Relaxed structures from a DFT study of Hf on Mo's site in free-standing monolayer 2H-MoTe2

They can include metastable forms and reference structures, such as a clean host or a free molecule. Learned potentials proposed many of the starting structures, and made any amorphous part.

A slab (HfMo35Te72, charge +2, net moment 2 μB), relaxed in r2SCAN+rVV10:
108
Lattice="21.2375 0 0 -10.6187 18.3922 0 0 0 20" pbc="T T F"
Te 3.535 2.045 8.226
Te 7.087 2.046 8.206
Te 10.619 2.049 8.192
Te 14.155 2.048 8.205
Te 17.708 2.042 8.222
Te -0.001 2.175 8.18
Te 5.312 5.116 8.197
Te 8.849 5.114 8.205
Te 12.39 5.112 8.205
Te 15.926 5.115 8.202
Te -1.782 5.174 8.169
Te 1.786 5.173 8.167
Te -3.544 8.187 8.201
Te -0.001 8.19 8.209
Te 3.547 8.188 8.203
Te 7.085 8.174 8.195
Te 10.618 8.177 8.204
Te 14.156 8.176 8.193
Te -5.304 11.23 8.201
Te -1.765 11.246 8.195
Te 1.768 11.244 8.195
Te 5.304 11.231 8.202
Te 8.846 11.239 8.199
Te 12.394 11.237 8.204
Te -7.034 14.268 8.166
Te -3.527 14.302 8.213
Te 0 14.302 8.195
Te 3.528 14.303 8.211
Te 7.035 14.265 8.167
Te 10.618 14.312 8.228
Te -8.738 17.311 8.179
Te 8.738 17.312 8.18
Te -5.252 17.354 8.167
Te -1.756 17.375 8.2
Te 1.759 17.373 8.2
Te 5.251 17.353 8.169
Hf 0.003 0.002 10
Mo 10.622 0.014 10
Mo 5.319 3.079 10
Mo 8.86 3.066 10
Mo 12.379 3.062 10
Mo 15.929 3.071 10
Mo -1.798 3.198 10
Mo 1.794 3.197 10
Mo -3.54 6.144 10
Mo 0.003 6.13 10
Mo 3.543 6.143 10
Mo 7.072 6.139 10
Mo 10.621 6.133 10
Mo 14.163 6.143 10
Mo -1.776 9.213 10
Mo 1.774 9.21 10
Mo 5.323 9.19 10
Mo 8.843 9.202 10
Mo 12.395 9.194 10
Mo 15.92 9.19 10
Mo -3.534 12.249 10
Mo 10.617 12.247 10
Mo -7.066 12.266 10
Mo 0.003 12.262 10
Mo 3.533 12.255 10
Mo 7.071 12.26 10
Mo -8.752 15.244 10
Mo 8.75 15.246 10
Mo -5.314 15.331 10
Mo -1.751 15.333 10
Mo 1.753 15.331 10
Mo 5.316 15.329 10
Mo -6.955 18.357 10
Mo -3.534 18.382 10
Mo 3.532 18.388 10
Mo 6.954 18.357 10
Te 3.535 2.046 11.774
Te 7.087 2.046 11.794
Te 10.619 2.049 11.808
Te 14.154 2.048 11.795
Te 17.708 2.042 11.778
Te 0 2.175 11.82
Te 5.312 5.116 11.803
Te 8.849 5.114 11.795
Te 12.39 5.112 11.795
Te 15.926 5.115 11.799
Te -1.782 5.174 11.832
Te 1.786 5.173 11.833
Te -3.544 8.188 11.799
Te -0.001 8.19 11.791
Te 3.547 8.188 11.798
Te 7.085 8.174 11.805
Te 10.618 8.176 11.796
Te 14.155 8.176 11.807
Te -5.304 11.23 11.799
Te -1.765 11.246 11.805
Te 1.768 11.244 11.805
Te 5.304 11.231 11.798
Te 8.846 11.239 11.802
Te 12.394 11.237 11.797
Te -7.034 14.268 11.834
Te -3.527 14.302 11.787
Te 0 14.302 11.805
Te 3.528 14.303 11.79
Te 7.036 14.265 11.833
Te 10.618 14.312 11.772
Te -8.738 17.311 11.821
Te 8.738 17.312 11.82
Te -5.252 17.354 11.833
Te -1.756 17.375 11.799
Te 1.759 17.373 11.8
Te 5.251 17.353 11.831

A slab (HfMo35Te72, charge +2), relaxed in r2SCAN+rVV10:
108
Lattice="21.2375 0 0 -10.6187 18.3922 0 0 0 20" pbc="T T F"
Te 3.544 2.046 8.209
Te 7.09 2.047 8.205
Te 10.621 2.048 8.191
Te 14.158 2.041 8.201
Te 17.715 2.039 8.236
Te 0.001 2.155 8.155
Te 1.782 5.144 8.191
Te 5.317 5.117 8.205
Te 8.852 5.111 8.201
Te 12.393 5.11 8.211
Te 15.93 5.113 8.202
Te -1.778 5.162 8.162
Te -3.543 8.184 8.209
Te 0.005 8.185 8.213
Te 3.545 8.185 8.196
Te 7.084 8.175 8.192
Te 10.622 8.177 8.21
Te 14.157 8.174 8.184
Te -5.302 11.232 8.208
Te -1.763 11.244 8.19
Te 1.766 11.245 8.194
Te 5.309 11.231 8.208
Te 8.847 11.241 8.201
Te 12.393 11.239 8.203
Te -7.038 14.272 8.164
Te -3.528 14.304 8.213
Te 0.002 14.3 8.193
Te 3.534 14.302 8.217
Te 7.038 14.274 8.157
Te 10.624 14.321 8.234
Te -8.753 17.316 8.151
Te 8.755 17.316 8.187
Te -5.273 17.364 8.191
Te -1.758 17.37 8.197
Te 1.762 17.375 8.209
Te 5.261 17.35 8.156
Hf 0.042 0.02 10
Mo 10.611 0.017 10
Mo 1.804 3.128 10
Mo 5.316 3.07 10
Mo 8.865 3.065 10
Mo 12.387 3.052 10
Mo 15.919 3.071 10.001
Mo -1.769 3.191 10.001
Mo -3.529 6.129 10.001
Mo -0.014 6.122 10
Mo 7.087 6.144 10
Mo 10.615 6.13 10
Mo 14.171 6.149 10.001
Mo 3.545 6.15 10
Mo -1.77 9.218 10.001
Mo 1.784 9.214 10.001
Mo 5.319 9.183 10
Mo 8.837 9.201 10
Mo 12.41 9.196 10
Mo 15.906 9.185 10
Mo 3.532 12.247 10.001
Mo -7.074 12.271 10
Mo -3.522 12.25 10.001
Mo -0.002 12.261 10.001
Mo 7.079 12.279 10
Mo 10.618 12.252 10
Mo 8.744 15.237 10
Mo -8.744 15.266 10
Mo -5.324 15.322 10
Mo -1.747 15.33 10
Mo 1.753 15.327 10.001
Mo 5.33 15.34 10
Mo 6.946 18.342 10.001
Mo -7.009 18.389 10
Mo -3.521 18.388 10
Mo 3.556 18.384 10.001
Te 3.544 2.046 11.791
Te 7.09 2.047 11.796
Te 10.621 2.048 11.81
Te 14.158 2.041 11.8
Te 17.715 2.039 11.766
Te 0.001 2.154 11.845
Te 1.782 5.144 11.809
Te 5.317 5.117 11.796
Te 8.852 5.111 11.8
Te 12.393 5.11 11.79
Te 15.93 5.113 11.799
Te -1.778 5.162 11.839
Te -3.543 8.184 11.792
Te 0.005 8.185 11.788
Te 3.545 8.185 11.805
Te 7.084 8.175 11.809
Te 10.622 8.177 11.791
Te 14.157 8.174 11.817
Te -5.302 11.232 11.793
Te -1.763 11.244 11.812
Te 1.766 11.244 11.807
Te 5.309 11.231 11.793
Te 8.847 11.241 11.8
Te 12.393 11.239 11.798
Te -7.038 14.272 11.837
Te -3.528 14.304 11.787
Te 0.002 14.3 11.808
Te 3.534 14.302 11.784
Te 7.038 14.274 11.843
Te 10.624 14.322 11.767
Te -8.753 17.316 11.849
Te 8.756 17.317 11.813
Te -5.273 17.364 11.81
Te -1.758 17.37 11.804
Te 1.762 17.375 11.792
Te 5.261 17.35 11.845

A slab (HfMo35Te72, net moment 2 μB), relaxed in r2SCAN+rVV10:
108
Lattice="21.2375 0 0 -10.6187 18.3922 0 0 0 20" pbc="T T F"
Te 3.547 2.047 8.2
Te 7.086 2.045 8.209
Te 10.618 2.046 8.202
Te 14.157 2.041 8.201
Te 17.713 2.042 8.237
Te 0.002 2.155 8.156
Te 1.785 5.137 8.21
Te 5.314 5.114 8.208
Te 8.852 5.111 8.199
Te 12.39 5.109 8.207
Te 15.928 5.113 8.203
Te -1.778 5.165 8.169
Te -3.541 8.184 8.206
Te 0.005 8.187 8.206
Te 3.544 8.186 8.192
Te 7.081 8.173 8.202
Te 10.619 8.176 8.207
Te 14.158 8.174 8.195
Te -5.301 11.234 8.206
Te -1.765 11.243 8.195
Te 1.767 11.241 8.2
Te 5.303 11.229 8.202
Te 8.846 11.24 8.201
Te 12.393 11.238 8.203
Te -7.033 14.27 8.168
Te -3.526 14.303 8.207
Te 0 14.302 8.199
Te 3.527 14.298 8.207
Te 7.032 14.267 8.167
Te 10.625 14.32 8.239
Te -8.75 17.314 8.155
Te 5.254 17.35 8.168
Te 8.756 17.316 8.193
Te -5.277 17.369 8.21
Te -1.757 17.368 8.193
Te 1.758 17.37 8.203
Hf 0.049 0.025 10.001
Mo 3.59 0.017 10
Mo 10.614 0.001 9.998
Mo 1.81 3.099 10
Mo 5.31 3.066 9.999
Mo 8.856 3.073 9.998
Mo 12.39 3.058 9.998
Mo 15.916 3.072 9.998
Mo -1.768 3.187 9.998
Mo -3.535 6.137 9.998
Mo -0.016 6.142 9.998
Mo 7.089 6.133 9.998
Mo 10.617 6.13 9.998
Mo 14.163 6.14 9.998
Mo 3.552 6.165 9.998
Mo -1.767 9.211 9.998
Mo 1.781 9.204 9.997
Mo 5.308 9.192 9.997
Mo 8.843 9.201 9.997
Mo 12.399 9.196 9.998
Mo 15.92 9.191 9.998
Mo 10.619 12.247 9.998
Mo -7.071 12.263 9.998
Mo -3.525 12.256 9.998
Mo -0.002 12.261 9.997
Mo 3.534 12.254 9.997
Mo 7.068 12.259 9.997
Mo 8.743 15.249 9.998
Mo -8.74 15.267 9.999
Mo -5.308 15.308 9.999
Mo -1.757 15.333 9.998
Mo 1.76 15.326 9.997
Mo 5.305 15.324 9.997
Mo 6.959 18.341 9.998
Mo -3.504 18.384 9.999
Mo 3.532 18.384 9.997
Te 3.547 2.048 11.8
Te 7.087 2.045 11.789
Te 10.619 2.046 11.794
Te 14.156 2.041 11.794
Te 17.713 2.042 11.759
Te 0.001 2.156 11.843
Te 1.785 5.138 11.788
Te 5.315 5.115 11.789
Te 8.853 5.111 11.797
Te 12.39 5.109 11.788
Te 15.928 5.113 11.793
Te -1.778 5.166 11.827
Te -3.541 8.185 11.789
Te 0.005 8.188 11.789
Te 3.544 8.187 11.803
Te 7.081 8.173 11.793
Te 10.619 8.176 11.787
Te 14.158 8.174 11.8
Te -5.301 11.233 11.789
Te -1.764 11.243 11.8
Te 1.767 11.241 11.795
Te 5.303 11.23 11.792
Te 8.845 11.239 11.794
Te 12.392 11.237 11.793
Te -7.033 14.269 11.829
Te -3.525 14.303 11.789
Te 0 14.302 11.795
Te 3.528 14.298 11.787
Te 7.032 14.266 11.827
Te 10.624 14.32 11.758
Te -8.75 17.314 11.845
Te 5.253 17.349 11.827
Te 8.755 17.316 11.805
Te -5.276 17.369 11.789
Te -1.756 17.367 11.804
Te 1.758 17.37 11.792

A slab (HfMo35Te72), relaxed in r2SCAN+rVV10:
108
Lattice="21.2375 0 0 -10.6187 18.3922 0 0 0 20" pbc="T T F"
Te -8.785 17.331 8.111
Te 3.556 2.041 8.187
Te 7.093 2.043 8.191
Te 10.625 2.041 8.186
Te 14.171 2.035 8.191
Te 0.011 2.139 8.175
Te 1.786 5.132 8.205
Te 5.317 5.109 8.2
Te 8.857 5.108 8.187
Te 12.399 5.103 8.198
Te 15.941 5.102 8.19
Te -1.77 5.163 8.15
Te -3.537 8.179 8.198
Te 0.008 8.184 8.194
Te 3.548 8.185 8.182
Te 7.084 8.173 8.199
Te 10.623 8.168 8.19
Te 14.162 8.171 8.188
Te -5.303 11.237 8.186
Te -1.767 11.245 8.183
Te 1.773 11.24 8.194
Te 5.307 11.23 8.186
Te 8.853 11.234 8.206
Te 12.394 11.228 8.197
Te -7.082 14.292 8.211
Te -3.537 14.303 8.189
Te -0.001 14.301 8.185
Te 3.537 14.294 8.198
Te 7.069 14.28 8.214
Te 10.627 14.29 8.194
Te 5.264 17.343 8.157
Te 8.772 17.311 8.178
Te -5.299 17.377 8.207
Te -1.763 17.364 8.184
Te 1.769 17.365 8.2
Te 17.739 2.019 8.252
Mo 3.539 0.016 9.995
Mo 7.107 0.002 9.987
Mo 10.616 0.001 9.984
Mo 12.397 3.048 9.985
Mo 1.838 3.09 9.995
Mo 5.321 3.053 9.989
Mo 8.862 3.069 9.984
Mo 15.926 3.067 9.99
Mo -1.736 3.205 9.995
Mo -3.524 6.123 9.987
Mo -0.022 6.14 9.989
Mo 7.092 6.125 9.987
Mo 10.623 6.128 9.985
Mo 14.178 6.132 9.985
Mo 3.554 6.164 9.989
Mo -5.312 9.198 9.985
Mo -1.762 9.211 9.984
Mo 1.783 9.197 9.987
Mo 5.306 9.198 9.99
Mo 8.86 9.186 9.991
Mo 12.392 9.182 9.988
Mo 7.058 12.231 9.997
Mo 14.17 12.236 9.991
Mo -3.533 12.258 9.984
Mo -0.002 12.263 9.984
Mo 3.546 12.251 9.99
Mo 10.633 12.257 9.998
Mo -5.297 15.32 9.99
Mo -1.764 15.323 9.984
Mo 1.762 15.313 9.987
Mo 5.29 15.341 9.997
Mo 8.866 15.257 10.003
Mo 12.372 15.317 10
Mo 6.979 18.295 10
Hf -10.555 18.355 10.004
Mo 3.554 18.383 9.99
Te 17.734 2.026 11.739
Te 3.56 2.044 11.8
Te 7.097 2.043 11.782
Te 10.624 2.04 11.782
Te 14.166 2.038 11.786
Te 0.011 2.146 11.823
Te 1.786 5.137 11.778
Te 5.319 5.109 11.777
Te 8.859 5.106 11.784
Te 12.399 5.103 11.771
Te 15.939 5.106 11.785
Te -1.772 5.171 11.831
Te -3.537 8.182 11.772
Te 0.006 8.188 11.779
Te 3.546 8.185 11.796
Te 7.084 8.169 11.78
Te 10.625 8.164 11.787
Te 14.165 8.17 11.784
Te -5.297 11.235 11.786
Te -1.767 11.245 11.784
Te 1.768 11.24 11.78
Te 5.301 11.226 11.799
Te 8.852 11.228 11.785
Te 12.399 11.222 11.788
Te -7.074 14.288 11.777
Te -3.532 14.301 11.783
Te -0.004 14.3 11.785
Te 3.53 14.293 11.785
Te 7.064 14.277 11.785
Te 10.63 14.286 11.809
Te 5.256 17.344 11.835
Te 8.769 17.313 11.828
Te -5.292 17.376 11.774
Te -1.761 17.363 11.785
Te 1.764 17.365 11.774
Te -8.778 17.331 11.889

A slab (HfMo35Te72, charge +1, net moment 3 μB), relaxed in r2SCAN+rVV10:
108
Lattice="21.2375 0 0 -10.6187 18.3922 0 0 0 20" pbc="T T F"
Te 3.537 2.042 8.228
Te 7.087 2.045 8.205
Te 10.62 2.049 8.196
Te 14.153 2.044 8.205
Te 17.703 2.042 8.228
Te 0.001 2.172 8.18
Te 5.314 5.116 8.204
Te 8.851 5.111 8.207
Te 12.389 5.11 8.207
Te 15.926 5.116 8.204
Te -1.782 5.169 8.17
Te 1.785 5.17 8.17
Te -3.545 8.186 8.203
Te 0.002 8.188 8.213
Te 3.548 8.186 8.205
Te 7.084 8.173 8.197
Te 10.62 8.175 8.207
Te 14.156 8.173 8.197
Te -5.302 11.229 8.204
Te -1.764 11.243 8.199
Te 1.768 11.243 8.199
Te 5.305 11.229 8.204
Te 8.847 11.235 8.206
Te 12.393 11.235 8.204
Te -7.033 14.265 8.17
Te -3.527 14.3 8.213
Te 0.002 14.301 8.199
Te 3.53 14.299 8.214
Te 7.036 14.265 8.171
Te 10.62 14.31 8.229
Te -8.738 17.308 8.179
Te 8.741 17.308 8.181
Te -5.25 17.353 8.17
Te -1.755 17.372 8.204
Te 1.759 17.372 8.204
Te 5.253 17.353 8.171
Hf 0.003 0.001 9.999
Mo 10.62 0.014 10.001
Mo 5.32 3.073 10
Mo 8.857 3.061 10
Mo 12.383 3.061 10
Mo 15.919 3.073 10
Mo -1.795 3.191 10
Mo 1.797 3.192 10
Mo -3.535 6.142 10
Mo 0.002 6.127 10
Mo 3.538 6.142 10.001
Mo 7.079 6.139 10.001
Mo 10.62 6.132 10
Mo 14.161 6.139 10
Mo -1.776 9.209 10
Mo 1.778 9.209 10.001
Mo 5.322 9.191 10.001
Mo 8.843 9.194 10.001
Mo 12.397 9.195 10
Mo 15.918 9.19 10
Mo 3.534 12.25 10.001
Mo 10.621 12.25 10.001
Mo -7.068 12.26 10
Mo -3.532 12.25 10
Mo 0.002 12.262 10.001
Mo 7.069 12.26 10.001
Mo -8.751 15.243 10
Mo 8.755 15.243 10
Mo -5.312 15.33 10
Mo -1.754 15.328 10
Mo 1.757 15.328 10.001
Mo 5.315 15.33 10.001
Mo -6.957 18.353 10
Mo -3.531 18.385 10
Mo 3.534 18.385 10.001
Mo 6.96 18.354 10
Te 3.536 2.042 11.772
Te 7.086 2.045 11.795
Te 10.62 2.049 11.805
Te 14.153 2.045 11.796
Te 17.703 2.043 11.772
Te 0.002 2.171 11.819
Te 5.314 5.115 11.797
Te 8.851 5.11 11.794
Te 12.389 5.11 11.794
Te 15.926 5.116 11.796
Te -1.782 5.169 11.83
Te 1.784 5.169 11.83
Te -3.546 8.186 11.797
Te 0.001 8.187 11.788
Te 3.548 8.186 11.797
Te 7.085 8.173 11.805
Te 10.62 8.174 11.794
Te 14.156 8.173 11.804
Te -5.303 11.229 11.797
Te -1.765 11.243 11.803
Te 1.767 11.242 11.804
Te 5.305 11.229 11.798
Te 8.848 11.235 11.796
Te 12.394 11.235 11.797
Te -7.033 14.265 11.83
Te -3.528 14.3 11.788
Te 0.001 14.302 11.803
Te 3.53 14.3 11.789
Te 7.037 14.265 11.83
Te 10.621 14.311 11.772
Te -8.738 17.308 11.82
Te 8.743 17.309 11.819
Te -5.25 17.354 11.829
Te -1.756 17.372 11.797
Te 1.758 17.372 11.797
Te 5.254 17.354 11.83

A slab (HfMo35Te72, charge +1, net moment 1 μB), relaxed in r2SCAN+rVV10:
108
Lattice="21.2375 0 0 -10.6187 18.3922 0 0 0 20" pbc="T T F"
Te 3.537 2.04 8.229
Te 7.086 2.044 8.205
Te 10.621 2.049 8.195
Te 14.155 2.044 8.205
Te 17.704 2.041 8.229
Te 0.002 2.164 8.18
Te 5.314 5.116 8.203
Te 8.851 5.11 8.207
Te 12.39 5.11 8.207
Te 15.927 5.116 8.203
Te -1.78 5.166 8.172
Te 1.784 5.167 8.171
Te -3.544 8.186 8.204
Te 0.001 8.188 8.212
Te 3.548 8.186 8.204
Te 7.084 8.173 8.196
Te 10.62 8.174 8.207
Te 14.156 8.173 8.196
Te -5.302 11.23 8.204
Te -1.764 11.243 8.198
Te 1.767 11.243 8.198
Te 5.305 11.23 8.204
Te 8.847 11.235 8.205
Te 12.394 11.235 8.204
Te -7.033 14.266 8.167
Te -3.528 14.3 8.214
Te 0.002 14.302 8.197
Te 3.531 14.3 8.215
Te 7.036 14.266 8.168
Te 10.621 14.312 8.23
Te -8.74 17.308 8.175
Te 8.744 17.307 8.176
Te -5.252 17.352 8.167
Te -1.756 17.373 8.204
Te 1.76 17.372 8.204
Te 5.256 17.353 8.169
Mo 10.62 0.016 10
Mo 5.321 3.074 10
Mo 8.858 3.06 10
Mo 12.383 3.06 10
Mo 15.92 3.074 10
Mo -1.79 3.186 10
Mo 1.793 3.187 10
Mo -3.535 6.141 10
Mo 0.002 6.129 10
Mo 3.539 6.141 10
Mo 7.078 6.139 10
Mo 10.621 6.132 10
Mo 14.162 6.139 10
Mo -1.775 9.209 10
Mo 1.777 9.209 10
Mo 5.323 9.191 10
Mo 8.843 9.194 10
Mo 12.398 9.194 10
Mo 15.918 9.191 10
Mo -3.531 12.249 10
Mo 3.534 12.249 10.001
Mo -7.068 12.263 10
Mo 0.002 12.264 10
Mo 7.07 12.262 10
Mo 10.621 12.25 10
Mo -8.747 15.24 10
Mo 8.752 15.24 10
Mo -5.316 15.331 10
Mo -1.753 15.329 10
Mo 1.756 15.329 10
Mo 5.319 15.331 10
Mo -6.953 18.351 10
Mo -3.534 18.383 10
Mo 3.537 18.384 10
Mo 6.958 18.353 10
Hf 10.622 18.383 10
Te 3.536 2.04 11.77
Te 7.086 2.044 11.795
Te 10.62 2.049 11.805
Te 14.155 2.044 11.795
Te 17.704 2.041 11.772
Te 0.002 2.164 11.82
Te 5.313 5.116 11.797
Te 8.851 5.11 11.793
Te 12.39 5.11 11.794
Te 15.927 5.116 11.797
Te -1.78 5.166 11.828
Te 1.784 5.167 11.829
Te -3.544 8.185 11.796
Te 0.001 8.187 11.789
Te 3.548 8.185 11.796
Te 7.084 8.172 11.805
Te 10.621 8.174 11.794
Te 14.156 8.173 11.804
Te -5.303 11.23 11.797
Te -1.764 11.243 11.803
Te 1.767 11.243 11.803
Te 5.305 11.23 11.797
Te 8.847 11.235 11.796
Te 12.394 11.235 11.796
Te -7.033 14.266 11.833
Te -3.528 14.301 11.786
Te 0.001 14.302 11.804
Te 3.531 14.3 11.786
Te 7.037 14.266 11.833
Te 10.621 14.313 11.77
Te -8.74 17.308 11.825
Te 8.745 17.307 11.824
Te -5.252 17.352 11.833
Te -1.756 17.373 11.796
Te 1.759 17.373 11.796
Te 5.256 17.353 11.832

A slab (HfMo35Te72, charge +1, net moment 3 μB), relaxed in HSE06:
108
Lattice="21.0747 0 0 -10.5374 18.2512 0 0 0 20" pbc="T T F"
Te 3.512 2.027 8.243
Te 7.034 2.027 8.212
Te 10.538 2.033 8.204
Te 14.042 2.027 8.211
Te 17.564 2.028 8.243
Te 0 2.168 8.185
Te -1.769 5.135 8.173
Te 1.77 5.135 8.173
Te 5.272 5.078 8.211
Te 8.782 5.07 8.214
Te 12.293 5.07 8.215
Te 15.803 5.078 8.212
Te -3.519 8.124 8.21
Te 0 8.126 8.22
Te 3.52 8.124 8.21
Te 7.029 8.109 8.203
Te 10.538 8.111 8.215
Te 14.046 8.109 8.204
Te -5.261 11.141 8.21
Te 5.262 11.141 8.21
Te 8.776 11.146 8.211
Te 12.3 11.147 8.211
Te -1.752 11.156 8.205
Te 1.753 11.156 8.205
Te -6.975 14.151 8.173
Te -3.5 14.189 8.22
Te 0.001 14.191 8.205
Te 3.501 14.189 8.22
Te 6.976 14.151 8.172
Te 10.538 14.196 8.243
Te -8.661 17.167 8.183
Te -5.206 17.217 8.174
Te -1.741 17.238 8.21
Te 1.743 17.238 8.21
Te 5.207 17.217 8.173
Te 8.662 17.167 8.183
Hf 0.001 0 10.003
Mo 10.538 0.013 10
Mo 8.788 3.036 10
Mo 12.288 3.036 10
Mo 5.287 3.053 10.001
Mo 15.788 3.052 10.001
Mo -1.782 3.182 10.001
Mo 1.783 3.183 10.001
Mo -3.507 6.097 10
Mo 0.001 6.081 10
Mo 3.508 6.097 10
Mo 7.024 6.092 10
Mo 10.538 6.084 10
Mo 14.052 6.092 10
Mo -1.763 9.138 10
Mo 1.764 9.138 10
Mo 5.281 9.119 10
Mo 8.773 9.123 10
Mo 12.303 9.123 10
Mo 15.795 9.119 10
Mo 10.538 12.146 10
Mo -7.011 12.165 10
Mo -3.505 12.155 10
Mo 0.001 12.168 10
Mo 3.507 12.155 10
Mo 7.012 12.165 10
Mo -8.672 15.117 10.001
Mo 8.673 15.117 10
Mo -5.272 15.211 10
Mo -1.741 15.21 10
Mo 1.743 15.21 10
Mo 5.273 15.211 10
Mo -6.892 18.203 10.001
Mo -3.503 18.24 10
Mo 3.505 18.241 10
Mo 6.892 18.203 10.001
Te 3.511 2.027 11.759
Te 7.034 2.027 11.789
Te 10.538 2.032 11.797
Te 14.042 2.026 11.79
Te 17.565 2.027 11.759
Te 0.001 2.17 11.818
Te -1.769 5.135 11.828
Te 1.77 5.136 11.828
Te 5.272 5.078 11.79
Te 8.782 5.07 11.786
Te 12.293 5.07 11.786
Te 15.803 5.078 11.79
Te -3.519 8.124 11.79
Te 0.001 8.126 11.78
Te 3.52 8.124 11.79
Te 7.029 8.109 11.797
Te 10.538 8.111 11.786
Te 14.046 8.109 11.797
Te -5.261 11.141 11.79
Te 5.262 11.141 11.79
Te 8.776 11.147 11.789
Te 12.3 11.147 11.79
Te -1.752 11.156 11.795
Te 1.753 11.156 11.795
Te -6.975 14.151 11.828
Te -3.5 14.189 11.78
Te 0.001 14.191 11.795
Te 3.501 14.189 11.78
Te 6.976 14.151 11.827
Te 10.537 14.197 11.758
Te -8.659 17.166 11.819
Te -5.205 17.217 11.827
Te -1.741 17.237 11.79
Te 1.743 17.237 11.79
Te 5.207 17.217 11.827
Te 8.66 17.165 11.818

A slab (HfMo35Te72, net moment 2 μB), relaxed in HSE06:
108
Lattice="21.0747 0 0 -10.5374 18.2512 0 0 0 20" pbc="T T F"
Te 3.52 2.032 8.206
Te 7.032 2.029 8.217
Te 10.535 2.03 8.211
Te 14.045 2.024 8.21
Te 0 2.153 8.161
Te -1.766 5.133 8.171
Te 1.77 5.1 8.219
Te 5.273 5.075 8.217
Te 8.784 5.072 8.207
Te 12.294 5.069 8.218
Te 15.805 5.075 8.212
Te -3.515 8.123 8.216
Te 0.004 8.125 8.216
Te 3.515 8.124 8.2
Te 7.025 8.109 8.211
Te 10.537 8.113 8.218
Te 14.048 8.111 8.204
Te -5.26 11.146 8.216
Te 5.26 11.141 8.212
Te -1.752 11.156 8.204
Te 1.752 11.154 8.209
Te 8.775 11.152 8.21
Te 12.298 11.15 8.212
Te -6.974 14.155 8.17
Te -3.498 14.192 8.216
Te -0.002 14.191 8.209
Te 3.497 14.187 8.217
Te 6.97 14.152 8.171
Te -8.671 17.174 8.161
Te -5.234 17.234 8.219
Te -1.744 17.234 8.2
Te 1.741 17.236 8.212
Te 5.204 17.212 8.171
Te 8.671 17.174 8.198
Te 17.576 2.027 8.255
Te 10.544 14.209 8.255
Hf 0.043 0.023 10
Mo 3.57 0.022 10
Mo 10.53 0 10
Mo 5.268 3.042 10
Mo 12.294 3.032 10
Mo 1.803 3.079 10
Mo 8.787 3.05 10
Mo 15.786 3.052 10
Mo -1.753 3.182 10
Mo -3.507 6.091 10
Mo -0.021 6.096 10
Mo 3.523 6.12 10
Mo 7.035 6.085 10
Mo 10.534 6.082 10
Mo 14.054 6.094 10
Mo -1.754 9.141 10
Mo 1.767 9.132 10
Mo 5.265 9.119 10
Mo 8.773 9.131 10
Mo 12.304 9.124 10
Mo 15.796 9.12 10
Mo 10.536 12.146 10
Mo -7.015 12.169 10
Mo -3.498 12.161 10
Mo -0.003 12.165 10
Mo 3.505 12.159 10
Mo 7.01 12.164 9.999
Mo -8.656 15.142 10
Mo 8.658 15.121 9.999
Mo -5.268 15.185 10
Mo -1.744 15.215 10
Mo 1.745 15.207 10
Mo 5.261 15.205 9.999
Mo -3.475 18.242 10
Mo 3.502 18.24 10
Mo 6.887 18.19 10
Te 17.576 2.027 11.745
Te 10.543 14.209 11.744
Te 3.52 2.032 11.794
Te 7.032 2.029 11.782
Te 10.535 2.029 11.788
Te 14.045 2.023 11.79
Te 0 2.153 11.839
Te -1.766 5.133 11.829
Te 1.77 5.101 11.781
Te 5.273 5.075 11.783
Te 8.784 5.072 11.792
Te 12.294 5.069 11.782
Te 15.805 5.075 11.788
Te -3.514 8.123 11.784
Te 0.004 8.125 11.784
Te 3.516 8.124 11.799
Te 7.025 8.109 11.788
Te 10.537 8.113 11.782
Te 14.048 8.111 11.796
Te -5.26 11.146 11.784
Te 5.26 11.141 11.787
Te -1.752 11.156 11.796
Te 1.752 11.154 11.79
Te 8.775 11.152 11.79
Te 12.298 11.15 11.788
Te -6.974 14.155 11.83
Te -3.498 14.192 11.784
Te -0.001 14.191 11.79
Te 3.498 14.187 11.782
Te 6.97 14.152 11.828
Te -8.671 17.174 11.839
Te -5.234 17.234 11.781
Te -1.744 17.234 11.799
Te 1.741 17.236 11.787
Te 5.204 17.212 11.828
Te 8.671 17.174 11.802
